Relaxed structures from a DFT study of P at the Σ7 (321)[-111] symmetric tilt grain boundary in bcc W

They can include metastable forms and reference structures, such as a clean host or a free molecule. Learned potentials proposed many of the starting structures, and made any amorphous part.

A slab (PW150), relaxed in r2SCAN with the first 20 atoms held:
151
Lattice="7.3185 6.8458 0 -6.4037 6.8458 0 0 0 37.47" pbc="T T F"
W -4.955 8.103 17.14
W -2.21 8.103 17.14
W 0.534 8.103 17.14
W 3.279 8.103 17.14
W 6.023 8.103 17.14
W -4.148 5.714 18.23
W -1.404 5.714 18.23
W 1.34 5.714 18.23
W 4.085 5.714 18.23
W 0.426 12.56 18.23
W 0.452 1.221 19.475
W -3.207 8.066 19.475
W -0.463 8.066 19.475
W 2.282 8.066 19.475
W 5.026 8.066 19.475
W -3.259 3.733 19.985
W -0.514 3.733 19.985
W 2.23 3.733 19.985
W -1.43 10.579 19.985
W 1.315 10.579 19.985
W -4.159 5.557 6.501
W -1.414 5.557 6.501
W 1.33 5.557 6.501
W 4.075 5.557 6.501
W 0.415 12.402 6.501
W -0.473 3.159 7.254
W 2.271 3.159 7.254
W -1.388 10.004 7.254
W 1.357 10.004 7.254
W 4.101 10.004 7.254
W 0.518 0.73 7.963
W -3.141 7.576 7.963
W -0.397 7.576 7.963
W 2.348 7.576 7.963
W 5.092 7.576 7.963
W -2.242 5.128 8.859
W 0.502 5.128 8.859
W 3.247 5.127 8.859
W -0.412 11.973 8.859
W 2.332 11.973 8.859
W -1.314 2.678 9.691
W 1.43 2.678 9.691
W -2.229 9.523 9.691
W 0.515 9.523 9.691
W 3.26 9.524 9.691
W -4.058 7.082 10.535
W -1.314 7.082 10.535
W 1.431 7.082 10.535
W 4.175 7.082 10.535
W 6.919 7.082 10.535
W -3.168 4.63 11.416
W -0.424 4.63 11.416
W 2.32 4.63 11.416
W -1.339 11.476 11.416
W 1.406 11.476 11.416
W 0.495 2.189 12.237
W -3.164 9.035 12.237
W -0.419 9.035 12.237
W 2.325 9.035 12.237
W 5.07 9.035 12.237
W -4.998 6.587 13.084
W -2.254 6.588 13.084
W 0.491 6.587 13.084
W 3.235 6.588 13.084
W 5.979 6.588 13.085
W -1.338 4.146 13.96
W 1.407 4.146 13.96
W 4.151 4.146 13.96
W 0.492 10.992 13.96
W 3.236 10.992 13.96
W -0.415 1.723 14.735
W -4.074 8.568 14.735
W -1.329 8.568 14.735
W 1.415 8.568 14.735
W 4.159 8.568 14.735
W -3.18 6.084 15.614
W -0.436 6.084 15.614
W 2.308 6.084 15.614
W 5.053 6.084 15.614
W 1.394 12.93 15.614
W -2.299 3.697 16.599
W 0.445 3.697 16.599
W 3.19 3.697 16.599
W -0.469 10.543 16.599
W 2.275 10.543 16.599
W -4.141 6.104 21.025
W -1.396 6.104 21.025
W 1.349 6.104 21.024
W 4.093 6.104 21.025
W 0.434 12.95 21.025
W -1.389 1.749 21.887
W 1.356 1.75 21.888
W -2.304 8.596 21.888
W 0.439 8.596 21.887
W 3.184 8.595 21.887
W -2.315 4.165 22.654
W 0.43 4.164 22.656
W 3.174 4.165 22.657
W -0.486 11.01 22.654
W 2.258 11.01 22.653
W -5.979 6.61 23.548
W -3.233 6.611 23.548
W -0.49 6.611 23.546
W 2.253 6.61 23.547
W 5 6.609 23.547
W -0.488 2.219 24.379
W 2.256 2.219 24.383
W -1.407 9.065 24.384
W 1.336 9.065 24.38
W 4.083 9.067 24.378
W 1.342 4.648 25.213
W -4.15 4.655 25.207
W -1.401 4.652 25.212
W 4.085 4.651 25.212
W 0.428 11.495 25.211
W -5.062 7.102 26.061
W -2.32 7.1 26.064
W 0.422 7.101 26.064
W 3.169 7.097 26.058
W 5.913 7.103 26.062
W -2.306 2.705 26.903
W 0.449 2.707 26.932
W -3.209 9.555 26.938
W -0.474 9.558 26.932
W 2.27 9.557 26.925
W -3.207 5.149 27.775
W -0.459 5.143 27.772
W 5.028 5.149 27.775
W 2.274 5.156 27.777
W 1.362 11.996 27.77
W -0.472 0.751 28.61
W -4.13 7.58 28.622
W -1.382 7.585 28.63
W 1.349 7.613 28.598
W 4.087 7.597 28.608
W -1.438 3.177 29.418
W 1.395 3.195 29.505
W -2.292 10.052 29.509
W 0.441 10.054 29.507
W 3.168 10.05 29.484
W -5.098 5.617 30.221
W 3.141 5.649 30.209
W 5.877 5.649 30.225
W -2.371 5.615 30.25
W 0.397 5.616 30.285
W 0.378 1.222 31.002
W -3.291 8.005 30.979
W -0.556 8.039 30.981
W 2.181 8.038 30.96
W 4.894 8.042 30.975
P -0.151 3.59 31.549

A slab (PW149), relaxed in r2SCAN with the first 20 atoms held:
150
Lattice="7.3185 6.8458 0 -6.4037 6.8458 0 0 0 37.47" pbc="T T F"
W -4.955 8.103 17.14
W -2.21 8.103 17.14
W 0.534 8.103 17.14
W 3.279 8.103 17.14
W 6.023 8.103 17.14
W -4.148 5.714 18.23
W -1.404 5.714 18.23
W 1.34 5.714 18.23
W 4.085 5.714 18.23
W 0.426 12.56 18.23
W 0.452 1.221 19.475
W -3.207 8.066 19.475
W -0.463 8.066 19.475
W 2.282 8.066 19.475
W 5.026 8.066 19.475
W -3.259 3.733 19.985
W -0.514 3.733 19.985
W 2.23 3.733 19.985
W -1.43 10.579 19.985
W 1.315 10.579 19.985
W -4.159 5.557 6.501
W -1.414 5.557 6.501
W 1.33 5.557 6.501
W 4.074 5.557 6.501
W 0.415 12.402 6.501
W -0.473 3.158 7.254
W 2.271 3.158 7.254
W -1.388 10.004 7.254
W 1.356 10.004 7.254
W 4.101 10.004 7.254
W 0.518 0.73 7.963
W -3.141 7.576 7.963
W -0.397 7.576 7.963
W 2.348 7.576 7.963
W 5.092 7.576 7.963
W -2.242 5.127 8.859
W 0.502 5.127 8.859
W 3.247 5.127 8.859
W -0.413 11.973 8.859
W 2.332 11.973 8.859
W -1.314 2.678 9.691
W 1.43 2.678 9.691
W -2.229 9.523 9.691
W 0.515 9.523 9.691
W 3.26 9.523 9.691
W -4.058 7.081 10.536
W -1.314 7.082 10.536
W 1.43 7.082 10.536
W 4.175 7.082 10.536
W 6.919 7.082 10.536
W -3.168 4.63 11.416
W -0.424 4.63 11.416
W 2.32 4.63 11.416
W -1.339 11.476 11.416
W 1.406 11.476 11.416
W 0.495 2.189 12.237
W -3.164 9.034 12.237
W -0.419 9.034 12.237
W 2.325 9.034 12.237
W 5.07 9.034 12.237
W -4.998 6.587 13.084
W -2.254 6.587 13.085
W 0.491 6.587 13.085
W 3.235 6.587 13.085
W 5.98 6.587 13.085
W -1.338 4.146 13.96
W 1.407 4.146 13.96
W 4.151 4.146 13.96
W 0.492 10.992 13.96
W 3.236 10.992 13.96
W -0.414 1.722 14.735
W -4.074 8.568 14.735
W -1.329 8.568 14.735
W 1.415 8.568 14.735
W 4.16 8.568 14.735
W -3.18 6.084 15.614
W -0.436 6.084 15.614
W 2.308 6.084 15.614
W 5.053 6.084 15.615
W 1.394 12.93 15.614
W -2.299 3.697 16.6
W 0.445 3.697 16.6
W 3.19 3.697 16.599
W -0.469 10.543 16.599
W 2.275 10.543 16.599
W -4.14 6.104 21.022
W -1.398 6.104 21.025
W 1.348 6.105 21.025
W 4.092 6.105 21.027
W 0.431 12.952 21.029
W -1.391 1.751 21.889
W 1.354 1.752 21.887
W -2.307 8.597 21.889
W 0.438 8.596 21.889
W 3.183 8.597 21.888
W -2.316 4.166 22.658
W 0.428 4.166 22.656
W 3.173 4.166 22.656
W -0.487 11.011 22.657
W 2.257 11.01 22.654
W -5.98 6.61 23.541
W -3.238 6.611 23.546
W -0.489 6.612 23.547
W 2.253 6.611 23.548
W 4.995 6.613 23.549
W -0.492 2.219 24.385
W 2.251 2.222 24.385
W -1.407 9.067 24.38
W 1.338 9.066 24.383
W 4.081 9.065 24.385
W -1.404 4.648 25.21
W -4.151 4.651 25.213
W 1.34 4.652 25.212
W 4.083 4.651 25.214
W 0.424 11.501 25.211
W -2.321 7.098 26.046
W -5.07 7.102 26.06
W 0.422 7.102 26.061
W 3.166 7.104 26.065
W 5.912 7.103 26.062
W -2.299 2.714 26.939
W 0.449 2.708 26.943
W -3.211 9.553 26.929
W -0.464 9.568 26.926
W 2.277 9.558 26.933
W -3.209 5.145 27.77
W -0.461 5.134 27.776
W 2.282 5.143 27.776
W 5.017 5.148 27.775
W 1.364 11.999 27.785
W -0.494 0.753 28.609
W -4.144 7.598 28.573
W -1.399 7.594 28.568
W 1.342 7.598 28.619
W 4.088 7.599 28.622
W -1.395 3.202 29.517
W 1.379 3.178 29.506
W -2.283 10.033 29.523
W 3.188 10.041 29.516
W 0.448 10.06 29.5
W -5.112 5.646 30.201
W 0.37 5.63 30.198
W 3.109 5.635 30.221
W 5.845 5.625 30.221
W -2.356 5.663 30.187
W 0.329 1.177 30.946
W -0.66 8.029 30.909
P -3.402 8.052 30.943
W 2.154 8.023 30.971
W 4.918 8.014 30.983

A slab (PW150), relaxed in r2SCAN with the first 20 atoms held:
151
Lattice="7.3185 6.8458 0 -6.4037 6.8458 0 0 0 37.47" pbc="T T F"
W -4.955 8.103 17.14
W -2.21 8.103 17.14
W 0.534 8.103 17.14
W 3.279 8.103 17.14
W 6.023 8.103 17.14
W -4.148 5.714 18.23
W -1.404 5.714 18.23
W 1.34 5.714 18.23
W 4.085 5.714 18.23
W 0.426 12.56 18.23
W 0.452 1.221 19.475
W -3.207 8.066 19.475
W -0.463 8.066 19.475
W 2.282 8.066 19.475
W 5.026 8.066 19.475
W -3.259 3.733 19.985
W -0.514 3.733 19.985
W 2.23 3.733 19.985
W -1.43 10.579 19.985
W 1.315 10.579 19.985
P 0.334 4.009 5.162
W -1.436 5.516 6.457
W -4.156 5.561 6.494
W 1.437 5.645 6.505
W 4.109 5.593 6.507
W 0.422 12.402 6.508
W -0.498 3.108 7.228
W 2.255 3.178 7.164
W -1.399 10.006 7.24
W 1.346 10.011 7.252
W 4.096 10.017 7.282
W -3.147 7.582 7.94
W -0.401 7.565 7.936
W 0.52 0.717 7.99
W 2.368 7.615 7.993
W 5.104 7.58 7.998
W -2.243 5.119 8.855
W 0.503 5.128 8.852
W 3.255 5.13 8.857
W -0.408 11.969 8.869
W 2.333 11.974 8.863
W -1.319 2.676 9.727
W 1.424 2.684 9.666
W -2.24 9.526 9.67
W 0.507 9.525 9.69
W 3.256 9.524 9.706
W -4.057 7.087 10.53
W -1.316 7.083 10.518
W 1.426 7.08 10.537
W 4.175 7.077 10.549
W 6.92 7.079 10.545
W -3.168 4.641 11.412
W -0.422 4.632 11.41
W 2.319 4.626 11.407
W -1.339 11.474 11.419
W 1.407 11.475 11.419
W 0.502 2.189 12.237
W -3.165 9.034 12.229
W -0.424 9.033 12.231
W 2.323 9.034 12.239
W 5.071 9.04 12.24
W -4.997 6.59 13.085
W -2.253 6.589 13.081
W 0.489 6.587 13.082
W 3.233 6.586 13.087
W 5.98 6.587 13.088
W -1.338 4.146 13.958
W 1.407 4.146 13.958
W 4.15 4.146 13.959
W 0.491 10.991 13.961
W 3.235 10.991 13.964
W -0.416 1.723 14.735
W -4.073 8.568 14.735
W -1.331 8.568 14.733
W 1.412 8.568 14.736
W 4.158 8.568 14.738
W -3.181 6.084 15.612
W -0.437 6.084 15.613
W 2.307 6.084 15.614
W 5.052 6.083 15.614
W 1.393 12.93 15.615
W -2.298 3.697 16.603
W 0.445 3.697 16.598
W 3.19 3.697 16.599
W -0.47 10.542 16.599
W 2.275 10.542 16.597
W -4.14 6.104 21.024
W -1.395 6.104 21.024
W 1.349 6.104 21.024
W 4.094 6.104 21.024
W 0.434 12.95 21.024
W -1.389 1.75 21.888
W 1.355 1.75 21.888
W -2.304 8.596 21.888
W 0.44 8.596 21.888
W 3.185 8.596 21.888
W -2.315 4.165 22.655
W 0.43 4.165 22.655
W 3.174 4.165 22.655
W -0.485 11.01 22.655
W 2.259 11.01 22.655
W -5.978 6.611 23.547
W -3.234 6.611 23.547
W -0.489 6.611 23.547
W 2.255 6.611 23.547
W 4.999 6.611 23.547
W -0.49 2.219 24.382
W 2.254 2.219 24.382
W -1.405 9.065 24.382
W 1.339 9.065 24.382
W 4.084 9.065 24.382
W -4.147 4.65 25.21
W -1.403 4.65 25.21
W 1.342 4.65 25.21
W 4.086 4.65 25.21
W 0.427 11.496 25.21
W -5.063 7.1 26.059
W -2.319 7.1 26.059
W 0.425 7.1 26.059
W 3.17 7.1 26.059
W 5.914 7.1 26.059
W -2.295 2.71 26.929
W 0.449 2.709 26.929
W -3.21 9.555 26.929
W -0.466 9.555 26.929
W 2.279 9.555 26.929
W -3.209 5.145 27.772
W -0.465 5.144 27.772
W 2.28 5.145 27.772
W 5.024 5.144 27.772
W 1.365 11.99 27.772
W -0.479 0.751 28.609
W -4.138 7.596 28.609
W -1.394 7.596 28.609
W 1.35 7.596 28.609
W 4.095 7.596 28.609
W -1.376 3.199 29.503
W 1.368 3.199 29.503
W -2.291 10.045 29.503
W 0.454 10.045 29.503
W 3.198 10.045 29.503
W -5.117 5.627 30.21
W -2.372 5.627 30.21
W 0.372 5.627 30.21
W 3.116 5.627 30.21
W 5.861 5.627 30.21
W 0.348 1.179 30.966
W -3.311 8.025 30.966
W -0.566 8.025 30.966
W 2.178 8.025 30.966
W 4.922 8.025 30.966
